Relaxed structures: I-42d ZnSiAs2(100) on P63mc ZnO(11-20)

1 cell of ZnSiAs2(100) on 2 of ZnO(11-20), with [010] along [1-100]; the film is strained by +0.1% and −4.6% in the plane and +2.2% along its normal. The learned potential PET-MAD placed the film on the substrate, for up to three pairs of terminations. DFT then relaxed up to 6 Å on each side of the interface, with the rest of the substrate held and the rest of the film rigid, and the same atoms of each slab alone.

The interface (32 As, 56 O, 16 Si and 72 Zn atoms), relaxed in r2SCAN+rVV10:
176
Lattice="0 5.5981 0 -10.4037 0 0 0 0 60.48" pbc="T T F"
O -7.161 0.98 7.799
O -1.96 0.98 7.799
O -9.762 4.628 7.801
O -4.56 4.628 7.801
Zn -5.339 0.711 8.044
Zn -0.137 0.711 8.044
Zn -7.939 4.895 8.046
Zn -2.737 4.895 8.046
O -9.773 1.843 9.42
O -4.571 1.843 9.42
Zn -7.803 1.911 9.369
Zn -2.601 1.911 9.369
Zn -5.202 3.692 9.368
Zn 0 3.692 9.368
O -7.171 3.761 9.419
O -1.97 3.761 9.419
O -7.186 0.95 11.017
O -1.984 0.95 11.017
O -9.786 4.651 11.018
O -4.584 4.651 11.018
Zn -5.211 0.916 11.05
Zn -0.009 0.916 11.05
Zn -7.811 4.683 11.052
Zn -2.61 4.683 11.052
O -9.776 1.866 12.639
Zn -7.801 1.866 12.639
O -4.574 1.866 12.639
Zn -2.599 1.866 12.639
Zn -10.402 3.732 12.639
O -7.175 3.732 12.639
Zn -5.2 3.732 12.639
O -1.974 3.732 12.639
Zn -10.402 0.933 14.255
O -7.175 0.933 14.255
Zn -5.2 0.933 14.255
O -1.974 0.933 14.255
O -9.776 4.665 14.255
Zn -7.801 4.665 14.255
O -4.574 4.665 14.255
Zn -2.599 4.665 14.255
O -9.776 1.866 15.871
Zn -7.801 1.866 15.871
O -4.574 1.866 15.871
Zn -2.599 1.866 15.871
Zn -10.402 3.732 15.871
O -7.175 3.732 15.871
Zn -5.2 3.732 15.871
O -1.974 3.732 15.871
Zn -10.402 0.933 17.487
O -7.175 0.933 17.487
Zn -5.2 0.933 17.487
O -1.974 0.933 17.487
O -9.776 4.665 17.487
Zn -7.801 4.665 17.487
O -4.574 4.665 17.487
Zn -2.599 4.665 17.487
O -9.776 1.866 19.103
Zn -7.801 1.866 19.103
O -4.574 1.866 19.103
Zn -2.599 1.866 19.103
Zn -10.402 3.732 19.103
O -7.175 3.732 19.103
Zn -5.2 3.732 19.103
O -1.974 3.732 19.103
Zn -10.402 0.933 20.719
O -7.175 0.933 20.719
Zn -5.2 0.933 20.719
O -1.974 0.933 20.719
O -9.776 4.665 20.719
Zn -7.801 4.665 20.719
O -4.574 4.665 20.719
Zn -2.599 4.665 20.719
O -9.776 1.866 22.336
Zn -7.801 1.866 22.336
O -4.574 1.866 22.336
Zn -2.599 1.866 22.336
Zn -10.402 3.732 22.336
O -7.175 3.732 22.336
Zn -5.2 3.732 22.336
O -1.974 3.732 22.336
O -7.168 0.9 23.913
Zn -0.006 0.943 23.932
O -9.803 4.681 23.939
Zn -7.825 4.657 23.924
Zn -5.205 0.923 23.962
O -1.986 0.943 23.958
O -4.567 4.651 23.975
Zn -2.596 4.667 23.96
O -7.157 3.646 25.441
O -9.752 1.914 25.511
Zn -2.668 1.895 25.527
Zn -0.057 3.74 25.53
Zn -7.761 1.793 25.563
Zn -5.205 3.705 25.57
O -2.029 3.754 25.621
O -4.628 1.807 25.657
O -7.162 0.687 27.067
O -2.034 0.978 27.141
Zn -0.067 0.996 27.051
Zn -7.878 4.467 27.074
O -9.843 4.75 27.087
Zn -5.218 0.807 27.28
O -4.549 4.552 27.283
Zn -2.566 4.689 27.302
O -7.201 3.201 28.361
O -9.892 2.065 28.65
Zn -5.363 3.4 28.587
Zn -7.907 1.47 28.74
Zn -2.592 1.974 28.722
O -1.91 3.848 28.948
Zn -10.28 4.06 28.872
O -4.486 1.7 28.996
As -0.596 1.483 30.086
As -8.327 5.035 30.123
Zn -5.08 1.673 30.962
Zn -1.618 3.607 31.023
Si -6.805 3.551 31.271
Si -9.449 0.811 31.631
As -5.72 5.267 32.479
As -3.264 2.484 32.552
As -0.695 5.175 32.703
As -8.331 2.493 32.751
Si -1.991 1.049 33.977
Si -4.462 3.947 33.962
Zn -6.989 1.01 34.088
Zn -9.74 3.829 34.175
As -5.735 2.589 35.44
As -3.208 5.269 35.393
As -0.665 2.327 35.461
As -8.38 5.267 35.555
Si -9.707 1.054 36.892
Zn -4.493 1.063 36.885
Zn -1.907 3.85 36.882
Si -7.097 3.855 36.891
As -8.403 2.456 38.237
As -5.79 5.188 38.314
As -0.611 5.318 38.314
As -3.2 2.456 38.401
Zn -7.109 1.051 39.74
Si -1.895 1.056 39.749
Zn -9.694 3.862 39.742
Si -4.506 3.853 39.749
As -3.201 5.255 41.095
As -0.588 2.389 41.172
As -5.813 2.519 41.172
As -8.402 5.255 41.259
Si -9.707 1.054 42.607
Zn -4.493 1.063 42.6
Zn -1.907 3.85 42.598
Si -7.097 3.855 42.606
As -8.403 2.456 43.953
As -5.79 5.188 44.029
As -0.611 5.318 44.03
As -3.2 2.456 44.117
Zn -7.109 1.051 45.456
Si -1.895 1.056 45.464
Zn -9.694 3.862 45.458
Si -4.506 3.853 45.465
As -3.201 5.255 46.811
As -0.588 2.389 46.887
As -5.813 2.519 46.888
As -8.402 5.255 46.974
Zn -1.837 3.945 48.243
Zn -4.576 0.988 48.337
Si -7.14 3.843 48.327
Si -9.692 1.008 48.354
As -3.233 2.592 49.578
As -8.445 2.461 49.733
As -5.855 5.084 49.828
As -0.642 5.367 49.835
Zn -0.138 3.195 50.865
Zn -6.625 1.423 50.981
Si -1.826 1.442 51.029
Si -4.31 3.908 51.2
As -3.326 0.277 52.538
As -5.094 2.144 52.692

The strained slab of I-42d ZnSiAs2(100) alone (32 As, 16 Si and 16 Zn atoms), relaxed in r2SCAN+rVV10:
64
Lattice="0 5.5981 0 -10.4037 0 0 0 0 38.4" pbc="T T F"
As -10.285 2.77 7.698
As -8.552 4.629 7.867
Si -9.527 1.006 9.209
Si -7.011 3.469 9.354
Zn -1.425 3.466 9.399
Zn -5.349 1.709 9.498
As -5.845 5.153 10.549
As -3.257 2.448 10.627
As -0.667 5.414 10.551
As -8.412 2.31 10.812
Si -1.961 1.059 12.039
Zn -9.794 3.888 12.017
Si -4.469 3.934 12.006
Zn -7.036 0.946 12.184
As -3.202 5.262 13.413
As -0.645 2.38 13.473
As -5.75 2.565 13.466
As -8.444 5.205 13.578
Si -9.724 1.041 14.912
Zn -4.509 1.05 14.905
Si -7.114 3.842 14.911
Zn -1.924 3.837 14.903
As -8.42 2.443 16.258
As -5.806 5.175 16.334
As -0.628 5.305 16.335
As -3.216 2.442 16.422
Zn -7.126 1.038 17.761
Si -1.912 1.043 17.769
Zn -9.711 3.849 17.763
Si -4.522 3.84 17.77
As -3.218 5.242 19.116
As -0.605 2.376 19.192
As -5.83 2.506 19.192
As -8.418 5.242 19.279
Si -9.724 1.041 20.628
Zn -4.509 1.05 20.62
Si -7.114 3.842 20.627
Zn -1.924 3.837 20.619
As -8.42 2.443 21.973
As -5.806 5.175 22.05
As -3.216 2.442 22.137
As -0.628 5.305 22.05
Zn -7.126 1.038 23.476
Si -1.912 1.043 23.485
Zn -9.711 3.849 23.478
Si -4.522 3.84 23.485
As -3.218 5.242 24.831
As -0.605 2.376 24.908
As -5.83 2.506 24.908
As -8.418 5.242 24.995
Si -7.156 3.83 26.347
Zn -1.854 3.932 26.264
Si -9.709 0.994 26.375
Zn -4.593 0.974 26.357
As -3.249 2.579 27.598
As -8.461 2.448 27.754
As -5.872 5.071 27.848
As -0.659 5.353 27.855
Zn -0.154 3.182 28.886
Zn -6.641 1.41 29.001
Si -1.843 1.429 29.049
Si -4.327 3.895 29.221
As -3.342 0.264 30.558
As -5.111 2.131 30.712
